Relaxed structures from a DFT study of the ligand transfer F* + Hacac → acac* + HF, which hands acac to the added Al atom (originally bonded to 5 F) on α-AlF3(01-12) with one added AlF3 unit

They can include metastable forms and reference structures, such as a clean host or a free molecule. Learned potentials proposed many of the starting structures, and made any amorphous part.

A slab (Al49C5F147H8O2), relaxed in r2SCAN+rVV10 with the first 56 atoms held:
211
Lattice="13.872 0 0 0.5614 13.8607 0 0 0 27.5" pbc="T T F"
F 6.68 0.451 6
F 13.616 0.451 6.001
F 3.353 3.916 6
F 10.285 3.914 6.001
F 6.958 7.379 6.001
F 13.898 7.383 6
F 3.633 10.847 6
F 10.57 10.849 6
F 1.965 0.369 7.363
F 8.901 0.369 7.363
F 3.991 1.794 7.396
F 10.927 1.794 7.397
F 5.574 3.834 7.363
F 12.509 3.834 7.362
F 0.663 5.26 7.395
F 7.6 5.259 7.396
F 2.246 7.3 7.363
F 9.181 7.299 7.362
F 4.272 8.725 7.396
F 11.207 8.725 7.395
F 5.854 10.765 7.363
F 12.791 10.765 7.363
F 0.944 12.19 7.396
F 7.88 12.19 7.396
Al 0.153 0.141 7.579
Al 7.089 0.141 7.579
Al 3.762 3.606 7.579
Al 10.697 3.606 7.58
Al 0.434 7.072 7.579
Al 7.37 7.071 7.579
Al 4.042 10.536 7.579
Al 10.978 10.537 7.579
Al 3.605 0.18 7.966
Al 10.541 0.18 7.967
Al 0.277 3.646 7.966
Al 7.214 3.645 7.967
Al 3.886 7.111 7.966
Al 10.822 7.111 7.965
Al 0.559 10.576 7.966
Al 7.494 10.576 7.966
F 6.93 1.913 8.076
F 13.866 1.913 8.076
F 2.002 3.298 8.083
F 8.938 3.297 8.086
F 3.603 5.378 8.076
F 10.539 5.378 8.075
F 5.611 6.763 8.085
F 12.546 6.763 8.082
F 7.211 8.843 8.075
F 14.147 8.843 8.077
F 2.283 10.227 8.084
F 9.219 10.228 8.083
F 3.883 12.308 8.076
F 10.819 12.308 8.077
F 5.891 13.693 8.084
F 12.827 13.693 8.084
F 4.107 3.341 9.449
F 11.031 3.35 9.419
F 7.747 6.804 9.423
F 4.422 10.25 9.416
F 11.35 10.276 9.429
F 8.043 13.734 9.424
F 1.08 13.764 9.447
F 0.786 6.86 9.465
F 3.292 0.62 9.602
F 10.247 0.604 9.623
F 6.946 4.064 9.625
F 13.868 4.061 9.596
F 3.566 7.529 9.613
F 10.522 7.543 9.616
F 14.114 10.942 9.625
F 7.178 10.998 9.616
F 5.476 0.59 10.847
F 4.565 12.384 10.832
F 12.403 0.615 10.939
F 7.647 2.01 10.908
F 4.283 5.461 10.877
F 11.199 5.493 10.893
F 5.729 7.52 10.862
F 7.871 8.945 10.893
F 2.408 10.97 10.873
F 9.336 11.001 10.884
F 11.495 12.418 10.892
F 0.686 2.007 10.986
F 2.132 4.043 11.021
F 9.072 4.09 10.975
F 12.667 7.577 10.969
F 0.947 8.932 11.027
Al 7.223 0.275 11.141
Al 10.812 3.744 11.147
Al 7.474 7.201 11.137
Al 4.154 10.652 11.128
Al 11.092 10.681 11.146
Al 0.285 0.258 11.204
Al 3.904 3.722 11.197
Al 3.759 0.255 11.299
Al 0.378 3.756 11.305
Al 0.543 7.201 11.252
Al 4.014 7.187 11.338
Al 10.688 0.288 11.367
Al 7.357 3.738 11.38
Al 10.948 7.227 11.354
Al 0.688 10.669 11.371
Al 7.625 10.675 11.353
F 12.505 3.364 11.48
F 13.966 5.508 11.518
F 3.516 2.002 11.639
F 10.398 2.047 11.631
F 5.633 3.356 11.568
F 7.084 5.503 11.626
F 2.279 6.843 11.614
F 9.189 6.892 11.604
F 3.777 8.957 11.614
F 10.675 8.991 11.62
F 5.872 10.35 11.617
F 12.799 10.353 11.638
F 7.38 12.439 11.621
F 14.3 12.414 11.566
F 2.586 13.768 11.585
F 9.493 13.803 11.624
F 6.894 0.735 12.89
F 3.81 4.184 12.931
F 10.684 4.204 12.929
F 7.146 7.658 12.877
F 3.847 11.121 12.876
F 10.766 11.16 12.884
F 0.035 0.536 12.963
F 0.437 3.688 13.041
F 0.306 7.455 13.049
F 4.791 13.739 12.988
F 11.066 0.007 13.091
F 7.698 3.485 13.125
F 4.429 6.936 13.054
F 11.298 6.965 13.075
F 8 10.402 13.083
F 1.098 10.504 13.093
F 2.207 0.646 14.241
F 4.366 2.034 14.287
F 9.06 0.637 14.426
F 11.233 2.164 14.395
F 2.398 7.559 14.396
F 9.282 7.609 14.377
F 11.461 9.114 14.444
F 5.98 11.021 14.435
F 12.921 11.113 14.442
F 8.139 12.535 14.432
Al 7.324 0.412 14.532
F 2.245 3.313 14.496
F 7.861 5.606 14.488
Al 7.549 7.338 14.525
F 4.53 9.049 14.467
Al 4.239 10.784 14.522
Al 11.182 10.851 14.53
Al 10.92 3.885 14.613
F 5.731 4.07 14.627
F 1.302 12.53 14.587
Al 3.926 0.342 14.715
Al 0.445 0.403 14.725
Al 3.984 3.773 14.676
F 0.89 5.494 14.72
F 13.876 2.111 14.751
Al 0.541 3.777 14.83
Al 10.85 0.414 14.916
Al 0.675 7.312 14.865
Al 4.115 7.272 14.857
Al 11.036 7.355 14.879
Al 0.816 10.811 14.926
Al 7.753 10.781 14.918
Al 7.49 3.849 14.992
F 0.438 9.067 15.015
F 5.675 0.065 15.127
F 12.614 0.052 15.148
F 9.293 3.512 15.11
F 12.629 4.139 15.067
F 3.736 5.494 15.077
F 10.672 5.561 15.1
F 5.92 6.991 15.092
F 12.787 7.016 15.114
F 7.418 8.982 15.147
F 2.638 10.469 15.148
F 9.55 10.499 15.109
F 4.13 12.466 15.121
F 7.186 2.031 15.19
F 11.029 12.482 15.169
F 1.096 0.833 16.411
F 3.516 0.857 16.375
F 3.634 3.269 16.397
F 10.537 0.885 16.486
F 1.055 3.418 16.548
F 3.87 7.616 16.499
F 10.693 7.749 16.474
F 7.452 11.198 16.504
F 7.337 4.24 16.603
O 1.113 7.1 16.637
F 0.522 11.114 16.55
Al 2.31 2.114 16.932
H 3.057 6.37 17.349
H 12.565 8.091 17.383
H 13.788 9.35 17.561
C 0.667 7.394 17.802
O 3.079 5.658 18.031
C 13.447 8.387 17.955
F 2.343 2.108 18.571
C 1.177 6.761 18.95
C 2.225 5.86 19
H 13.164 8.51 18.997
H 2.444 3.966 19.889
H 0.651 6.94 19.875
C 2.488 5.017 20.189
H 3.503 5.199 20.549
H 1.77 5.201 20.983

A slab (Al49C5F147H8O2), relaxed in r2SCAN+rVV10 with the first 56 atoms held:
211
Lattice="13.872 0 0 0.5614 13.8607 0 0 0 27.5" pbc="T T F"
F 6.68 0.451 6
F 13.616 0.451 6.001
F 3.353 3.916 6
F 10.285 3.914 6.001
F 6.958 7.379 6.001
F 13.898 7.383 6
F 3.633 10.847 6
F 10.57 10.849 6
F 1.965 0.369 7.363
F 8.901 0.369 7.363
F 3.991 1.794 7.396
F 10.927 1.794 7.397
F 5.574 3.834 7.363
F 12.509 3.834 7.362
F 0.663 5.26 7.395
F 7.6 5.259 7.396
F 2.246 7.3 7.363
F 9.181 7.299 7.362
F 4.272 8.725 7.396
F 11.207 8.725 7.395
F 5.854 10.765 7.363
F 12.791 10.765 7.363
F 0.944 12.19 7.396
F 7.88 12.19 7.396
Al 0.153 0.141 7.579
Al 7.089 0.141 7.579
Al 3.762 3.606 7.579
Al 10.697 3.606 7.58
Al 0.434 7.072 7.579
Al 7.37 7.071 7.579
Al 4.042 10.536 7.579
Al 10.978 10.537 7.579
Al 3.605 0.18 7.966
Al 10.541 0.18 7.967
Al 0.277 3.646 7.966
Al 7.214 3.645 7.967
Al 3.886 7.111 7.966
Al 10.822 7.111 7.965
Al 0.559 10.576 7.966
Al 7.494 10.576 7.966
F 6.93 1.913 8.076
F 13.866 1.913 8.076
F 2.002 3.298 8.083
F 8.938 3.297 8.086
F 3.603 5.378 8.076
F 10.539 5.378 8.075
F 5.611 6.763 8.085
F 12.546 6.763 8.082
F 7.211 8.843 8.075
F 14.147 8.843 8.077
F 2.283 10.227 8.084
F 9.219 10.228 8.083
F 3.883 12.308 8.076
F 10.819 12.308 8.077
F 5.891 13.693 8.084
F 12.827 13.693 8.084
F 4.107 3.341 9.449
F 11.031 3.35 9.419
F 7.747 6.804 9.423
F 4.423 10.249 9.415
F 11.35 10.276 9.429
F 8.043 13.734 9.424
F 1.081 13.764 9.447
F 0.786 6.86 9.465
F 3.292 0.621 9.602
F 10.247 0.604 9.623
F 6.947 4.064 9.625
F 13.868 4.061 9.596
F 3.566 7.528 9.613
F 10.523 7.543 9.616
F 14.114 10.942 9.624
F 7.177 10.998 9.616
F 5.476 0.59 10.846
F 4.565 12.384 10.831
F 12.403 0.615 10.939
F 7.647 2.01 10.908
F 4.283 5.461 10.878
F 11.199 5.493 10.893
F 5.729 7.519 10.862
F 7.87 8.945 10.893
F 2.407 10.97 10.872
F 9.336 11.001 10.883
F 11.496 12.418 10.892
F 0.686 2.007 10.986
F 2.132 4.043 11.021
F 9.072 4.09 10.975
F 12.667 7.577 10.97
F 0.947 8.932 11.028
Al 7.223 0.275 11.14
Al 10.812 3.744 11.147
Al 7.474 7.201 11.138
Al 4.154 10.652 11.127
Al 11.091 10.681 11.146
Al 0.285 0.258 11.204
Al 3.905 3.722 11.197
Al 3.76 0.254 11.299
Al 0.378 3.755 11.306
Al 0.543 7.201 11.252
Al 4.014 7.187 11.339
Al 10.688 0.288 11.367
Al 7.357 3.738 11.38
Al 10.948 7.228 11.354
Al 0.688 10.669 11.37
Al 7.625 10.675 11.352
F 12.505 3.364 11.481
F 13.966 5.507 11.518
F 3.517 2.002 11.639
F 10.399 2.047 11.631
F 5.634 3.356 11.567
F 7.084 5.503 11.626
F 2.279 6.844 11.615
F 9.189 6.892 11.604
F 3.777 8.957 11.614
F 10.675 8.991 11.62
F 5.872 10.35 11.616
F 12.799 10.353 11.638
F 7.38 12.439 11.621
F 14.3 12.414 11.566
F 2.587 13.767 11.584
F 9.493 13.803 11.623
F 6.894 0.736 12.889
F 3.811 4.184 12.931
F 10.685 4.204 12.929
F 7.146 7.659 12.877
F 3.845 11.12 12.876
F 10.766 11.159 12.884
F 0.036 0.537 12.962
F 0.439 3.688 13.042
F 4.792 13.738 12.987
F 11.066 0.006 13.091
F 7.697 3.485 13.124
F 4.428 6.937 13.055
F 11.298 6.966 13.076
F 0.306 7.455 13.05
F 8.001 10.401 13.082
F 1.098 10.503 13.092
F 2.208 0.647 14.241
F 4.367 2.033 14.287
F 9.061 0.637 14.426
F 11.235 2.163 14.392
F 2.397 7.558 14.398
F 9.282 7.609 14.377
F 11.46 9.114 14.449
F 5.98 11.021 14.43
F 12.92 11.113 14.437
F 8.14 12.535 14.429
Al 7.325 0.412 14.532
F 2.245 3.315 14.498
F 7.861 5.606 14.486
Al 7.548 7.339 14.525
F 4.53 9.049 14.469
Al 4.239 10.784 14.521
Al 11.181 10.851 14.53
Al 10.921 3.884 14.613
F 5.732 4.07 14.629
F 1.303 12.53 14.584
Al 3.927 0.341 14.714
Al 0.445 0.403 14.724
Al 3.985 3.773 14.676
F 0.888 5.495 14.723
F 13.877 2.111 14.751
Al 0.542 3.777 14.831
Al 10.851 0.414 14.915
Al 0.673 7.313 14.865
Al 4.114 7.272 14.86
Al 11.035 7.355 14.881
Al 0.816 10.812 14.922
Al 7.752 10.782 14.916
Al 7.491 3.849 14.991
F 0.438 9.068 15.013
F 5.676 0.065 15.126
F 12.615 0.051 15.147
F 9.294 3.511 15.108
F 12.629 4.138 15.067
F 3.736 5.493 15.078
F 10.672 5.56 15.099
F 5.92 6.991 15.093
F 12.785 7.017 15.116
F 7.418 8.983 15.147
F 2.637 10.47 15.147
F 9.549 10.501 15.109
F 4.131 12.465 15.12
F 7.187 2.031 15.19
F 11.031 12.482 15.17
F 1.097 0.832 16.411
F 3.517 0.855 16.374
F 3.636 3.267 16.398
F 10.54 0.887 16.485
F 1.056 3.416 16.549
F 3.867 7.612 16.499
F 10.688 7.744 16.477
F 0.519 11.116 16.546
F 7.45 11.201 16.501
F 7.342 4.243 16.602
O 1.109 7.102 16.64
Al 2.312 2.113 16.932
H 3.012 6.346 17.333
H 12.547 8.075 17.409
H 13.765 9.346 17.526
C 0.66 7.401 17.804
O 3.047 5.641 18.021
C 13.44 8.393 17.953
F 2.346 2.105 18.57
C 2.209 5.859 19
C 1.17 6.771 18.953
H 13.18 8.544 18.997
H 2.378 3.969 19.906
H 0.651 6.962 19.881
C 2.476 5.02 20.191
H 3.51 5.159 20.512
H 1.793 5.245 21.005

A slab (Al49C5F147H8O2), relaxed in r2SCAN+rVV10 with the first 56 atoms held:
211
Lattice="13.872 0 0 0.5614 13.8607 0 0 0 27.5" pbc="T T F"
F 6.68 0.451 6
F 13.616 0.451 6.001
F 3.353 3.916 6
F 10.285 3.914 6.001
F 6.958 7.379 6.001
F 13.898 7.383 6
F 3.633 10.847 6
F 10.57 10.849 6
F 1.965 0.369 7.363
F 8.901 0.369 7.363
F 3.991 1.794 7.396
F 10.927 1.794 7.397
F 5.574 3.834 7.363
F 12.509 3.834 7.362
F 0.663 5.26 7.395
F 7.6 5.259 7.396
F 2.246 7.3 7.363
F 9.181 7.299 7.362
F 4.272 8.725 7.396
F 11.207 8.725 7.395
F 5.854 10.765 7.363
F 12.791 10.765 7.363
F 0.944 12.19 7.396
F 7.88 12.19 7.396
Al 0.153 0.141 7.579
Al 7.089 0.141 7.579
Al 3.762 3.606 7.579
Al 10.697 3.606 7.58
Al 0.434 7.072 7.579
Al 7.37 7.071 7.579
Al 4.042 10.536 7.579
Al 10.978 10.537 7.579
Al 3.605 0.18 7.966
Al 10.541 0.18 7.967
Al 0.277 3.646 7.966
Al 7.214 3.645 7.967
Al 3.886 7.111 7.966
Al 10.822 7.111 7.965
Al 0.559 10.576 7.966
Al 7.494 10.576 7.966
F 6.93 1.913 8.076
F 13.866 1.913 8.076
F 2.002 3.298 8.083
F 8.938 3.297 8.086
F 3.603 5.378 8.076
F 10.539 5.378 8.075
F 5.611 6.763 8.085
F 12.546 6.763 8.082
F 7.211 8.843 8.075
F 14.147 8.843 8.077
F 2.283 10.227 8.084
F 9.219 10.228 8.083
F 3.883 12.308 8.076
F 10.819 12.308 8.077
F 5.891 13.693 8.084
F 12.827 13.693 8.084
F 4.1 3.344 9.439
F 0.812 6.84 9.407
F 7.742 6.81 9.425
F 4.418 10.252 9.419
F 11.351 10.272 9.427
F 8.041 13.734 9.424
F 11.012 3.377 9.481
F 1.084 13.766 9.453
F 3.294 0.62 9.603
F 10.253 0.598 9.627
F 13.86 4.038 9.597
F 6.978 4.078 9.622
F 3.557 7.533 9.612
F 10.5 7.518 9.618
F 7.178 10.999 9.617
F 14.117 10.954 9.624
F 4.567 12.387 10.832
F 5.478 0.594 10.855
F 12.411 0.6 10.942
F 7.648 2.011 10.903
F 4.264 5.47 10.881
F 5.717 7.529 10.862
F 12.65 7.58 10.888
F 7.866 8.949 10.893
F 2.405 10.968 10.888
F 9.338 11.001 10.891
F 11.502 12.408 10.893
F 0.704 2.009 11.029
F 2.135 4.059 10.991
F 11.197 5.484 10.966
F 0.945 8.933 10.959
Al 7.228 0.278 11.143
F 9.079 4.086 11.088
Al 0.527 7.207 11.127
Al 7.463 7.205 11.14
Al 4.156 10.657 11.131
Al 11.093 10.674 11.144
Al 0.29 0.251 11.209
Al 3.896 3.724 11.191
Al 3.762 0.259 11.302
Al 10.828 3.737 11.273
Al 0.388 3.765 11.308
Al 4.004 7.193 11.339
Al 10.693 0.279 11.37
Al 7.345 3.742 11.374
Al 10.937 7.219 11.357
Al 0.689 10.661 11.375
Al 7.624 10.678 11.354
F 5.615 3.353 11.51
F 12.545 3.351 11.53
F 13.951 5.534 11.45
F 3.503 2.005 11.637
F 7.063 5.513 11.616
F 2.247 6.864 11.598
F 9.177 6.901 11.621
F 3.766 8.962 11.616
F 10.676 8.985 11.61
F 12.804 10.335 11.632
F 5.87 10.351 11.621
F 7.379 12.441 11.62
F 14.311 12.398 11.587
F 2.59 13.759 11.586
F 9.496 13.795 11.623
F 10.414 2.022 11.665
F 6.914 0.731 12.898
F 3.822 4.172 12.937
F 14.087 7.508 12.919
F 7.126 7.676 12.878
F 3.844 11.136 12.877
F 10.787 11.14 12.887
F 0.028 0.51 12.962
F 0.563 3.857 13.04
F 4.796 13.752 12.992
F 7.543 3.477 13.111
F 10.785 4.128 13.061
F 4.401 6.931 13.055
F 11.315 6.988 13.079
F 1.076 10.417 13.113
F 7.996 10.404 13.086
F 11.619 13.837 13.097
F 2.208 0.643 14.233
F 4.361 2.046 14.312
F 2.344 7.536 14.327
F 9.265 7.616 14.408
F 4.512 9.051 14.403
F 11.461 9.085 14.429
F 8.137 12.535 14.428
Al 7.317 0.414 14.548
F 9.062 0.623 14.514
F 11.244 2.096 14.475
F 2.252 3.342 14.527
F 7.809 5.623 14.46
Al 7.524 7.351 14.525
Al 4.241 10.785 14.52
Al 11.192 10.817 14.534
F 5.979 11.023 14.453
F 12.943 11.028 14.466
Al 0.619 7.324 14.587
F 1.297 12.51 14.579
Al 3.923 0.346 14.72
Al 0.451 0.403 14.714
F 13.912 2.134 14.676
Al 3.977 3.788 14.699
F 5.705 4.097 14.713
Al 0.555 3.809 14.83
Al 10.874 0.382 14.915
F 9.198 3.489 14.887
Al 10.941 3.828 14.886
F 12.721 4.244 14.888
Al 4.092 7.285 14.872
Al 11.022 7.342 14.886
Al 7.757 10.786 14.921
Al 7.472 3.855 14.961
F 0.944 5.597 14.957
Al 0.833 10.787 14.969
F 5.666 0.054 15.133
F 3.713 5.511 15.075
F 10.658 5.597 15.108
F 5.895 7.018 15.114
F 12.837 7.035 15.116
F 9.555 10.485 15.104
F 4.123 12.468 15.119
F 12.636 0.04 15.157
F 7.142 2.03 15.199
F 0.523 8.968 15.155
F 7.404 8.994 15.154
F 2.643 10.462 15.151
F 11.064 12.447 15.156
F 1.076 0.845 16.395
F 3.5 0.866 16.376
F 3.611 3.29 16.434
F 3.746 7.709 16.449
F 10.759 7.769 16.49
F 7.478 11.211 16.509
F 10.581 0.711 16.55
F 1.024 3.411 16.551
F 7.41 4.259 16.589
F 0.524 11.097 16.575
O 10.965 3.472 16.678
Al 2.289 2.113 16.949
H 9.666 1.836 17.304
H 12.937 4.89 17.531
H 11.65 6.111 17.57
O 8.844 2.022 17.824
C 10.972 4.113 17.788
C 12 5.17 18.011
F 2.314 2.081 18.582
C 8.933 3.005 18.67
C 10.004 3.884 18.769
H 6.931 3.509 18.927
H 12.17 5.343 19.072
C 7.747 3.127 19.548
H 10.011 4.542 19.626
H 7.447 2.148 19.922
H 7.917 3.817 20.369

A slab (Al49C5F146H7O2), relaxed in r2SCAN+rVV10 with the first 56 atoms held:
209
Lattice="13.872 0 0 0.5614 13.8607 0 0 0 27.5" pbc="T T F"
F 6.68 0.451 6
F 13.616 0.451 6.001
F 3.353 3.916 6
F 10.285 3.914 6.001
F 6.958 7.379 6.001
F 13.898 7.383 6
F 3.633 10.847 6
F 10.57 10.849 6
F 1.965 0.369 7.363
F 8.901 0.369 7.363
F 3.991 1.794 7.396
F 10.927 1.794 7.397
F 5.574 3.834 7.363
F 12.509 3.834 7.362
F 0.663 5.26 7.395
F 7.6 5.259 7.396
F 2.246 7.3 7.363
F 9.181 7.299 7.362
F 4.272 8.725 7.396
F 11.207 8.725 7.395
F 5.854 10.765 7.363
F 12.791 10.765 7.363
F 0.944 12.19 7.396
F 7.88 12.19 7.396
Al 0.153 0.141 7.579
Al 7.089 0.141 7.579
Al 3.762 3.606 7.579
Al 10.697 3.606 7.58
Al 0.434 7.072 7.579
Al 7.37 7.071 7.579
Al 4.042 10.536 7.579
Al 10.978 10.537 7.579
Al 3.605 0.18 7.966
Al 10.541 0.18 7.967
Al 0.277 3.646 7.966
Al 7.214 3.645 7.967
Al 3.886 7.111 7.966
Al 10.822 7.111 7.965
Al 0.559 10.576 7.966
Al 7.494 10.576 7.966
F 6.93 1.913 8.076
F 13.866 1.913 8.076
F 2.002 3.298 8.083
F 8.938 3.297 8.086
F 3.603 5.378 8.076
F 10.539 5.378 8.075
F 5.611 6.763 8.085
F 12.546 6.763 8.082
F 7.211 8.843 8.075
F 14.147 8.843 8.077
F 2.283 10.227 8.084
F 9.219 10.228 8.083
F 3.883 12.308 8.076
F 10.819 12.308 8.077
F 5.891 13.693 8.084
F 12.827 13.693 8.084
F 11.077 3.342 9.419
F 0.809 6.803 9.417
F 7.748 6.806 9.422
F 4.423 10.251 9.411
F 11.355 10.273 9.422
F 8.042 13.728 9.417
F 4.113 3.36 9.473
F 1.075 13.753 9.457
F 3.276 0.616 9.6
F 10.247 0.608 9.62
F 6.915 4.07 9.617
F 13.864 4.063 9.619
F 3.571 7.515 9.618
F 10.498 7.545 9.609
F 7.177 11.002 9.613
F 14.11 11.004 9.613
F 5.468 0.587 10.838
F 4.56 12.392 10.822
F 12.404 0.606 10.947
F 0.674 2.012 10.939
F 7.628 2.01 10.873
F 9.075 4.077 10.879
F 11.207 5.493 10.874
F 5.734 7.526 10.868
F 12.662 7.539 10.869
F 0.94 8.948 10.861
F 7.877 8.95 10.883
F 2.406 10.986 10.866
F 9.342 11 10.875
F 11.494 12.418 10.883
F 2.138 4.057 10.978
F 4.273 5.469 10.951
Al 7.215 0.28 11.128
Al 10.818 3.749 11.134
Al 0.546 7.211 11.127
Al 7.479 7.204 11.138
Al 4.157 10.663 11.118
Al 11.095 10.681 11.136
Al 0.285 0.274 11.213
Al 3.752 0.26 11.295
Al 3.895 3.725 11.253
Al 10.948 7.222 11.338
Al 0.692 10.672 11.344
Al 7.629 10.679 11.345
Al 10.682 0.288 11.358
Al 0.414 3.749 11.356
Al 7.364 3.741 11.356
Al 4.02 7.2 11.354
F 3.51 1.995 11.633
F 10.422 2.052 11.618
F 5.633 3.383 11.61
F 12.528 3.426 11.59
F 7.104 5.507 11.618
F 14.021 5.52 11.601
F 2.26 6.895 11.613
F 9.197 6.896 11.608
F 3.771 8.973 11.602
F 10.7 8.985 11.608
F 5.874 10.355 11.611
F 12.808 10.351 11.612
F 7.382 12.443 11.612
F 14.319 12.424 11.631
F 2.577 13.781 11.608
F 9.487 13.816 11.613
F 6.886 0.744 12.872
F 10.56 4.226 12.88
F 7.175 7.684 12.877
F 14.102 7.687 12.857
F 3.846 11.136 12.856
F 10.781 11.148 12.876
F 0.04 0.693 12.974
F 3.671 4.105 12.999
F 4.769 13.744 12.988
F 11.046 0.004 13.077
F 0.698 3.515 13.085
F 7.805 3.459 13.059
F 4.433 6.983 13.064
F 11.308 6.962 13.063
F 1.08 10.365 13.062
F 8.019 10.416 13.07
F 2.191 0.648 14.347
F 4.307 2.031 14.306
F 5.802 4.136 14.333
F 9.054 0.65 14.426
F 11.215 2.159 14.385
F 0.929 5.629 14.431
F 7.902 5.632 14.384
F 2.385 7.617 14.366
F 4.565 9.073 14.432
F 11.459 9.094 14.425
F 12.933 11.04 14.425
F 5.996 11.055 14.399
F 1.237 12.497 14.357
F 8.146 12.557 14.416
Al 7.316 0.438 14.517
Al 10.907 3.888 14.535
Al 0.652 7.37 14.5
Al 7.57 7.352 14.526
F 9.315 7.611 14.476
Al 4.259 10.795 14.495
Al 11.188 10.834 14.524
F 12.655 4.129 14.635
Al 0.425 0.377 14.698
Al 3.932 0.362 14.712
Al 4.086 3.811 14.798
Al 10.83 0.414 14.902
Al 0.58 3.866 14.896
Al 7.483 3.885 14.9
Al 4.147 7.31 14.888
Al 11.077 7.344 14.897
Al 0.834 10.801 14.889
Al 7.76 10.805 14.9
F 2.305 3.508 15
F 12.874 7.026 15.016
F 5.678 0.077 15.117
F 12.596 0.075 15.083
F 0.216 2.112 15.125
F 7.172 2.067 15.141
F 9.294 3.543 15.095
F 10.748 5.549 15.114
F 3.796 5.577 15.059
F 5.956 7.023 15.124
F 0.504 9.001 15.135
F 7.43 9.011 15.121
F 2.645 10.48 15.093
F 9.557 10.506 15.104
F 4.13 12.463 15.099
F 11.056 12.47 15.146
F 4.403 3.423 16.409
F 0.952 0.117 16.457
F 3.572 0.658 16.466
F 10.543 0.857 16.484
F 7.294 4.333 16.491
F 3.801 7.74 16.473
F 10.896 7.722 16.513
F 0.572 11.195 16.487
F 7.449 11.225 16.483
O 0.444 4.366 16.623
H 1.638 7.042 16.826
H 13.726 6.802 17.123
Al 2.193 0.656 17.527
C 1.102 5.085 17.456
C 0.864 6.565 17.453
O 1.84 2.323 17.821
C 2.048 4.588 18.351
H 1.029 7.006 18.435
C 2.456 3.268 18.461
H 4.437 2.629 18.636
F 3.009 13.523 18.794
H 2.569 5.313 18.959
C 3.614 2.889 19.31
H 3.372 2.016 19.921
H 3.946 3.707 19.943
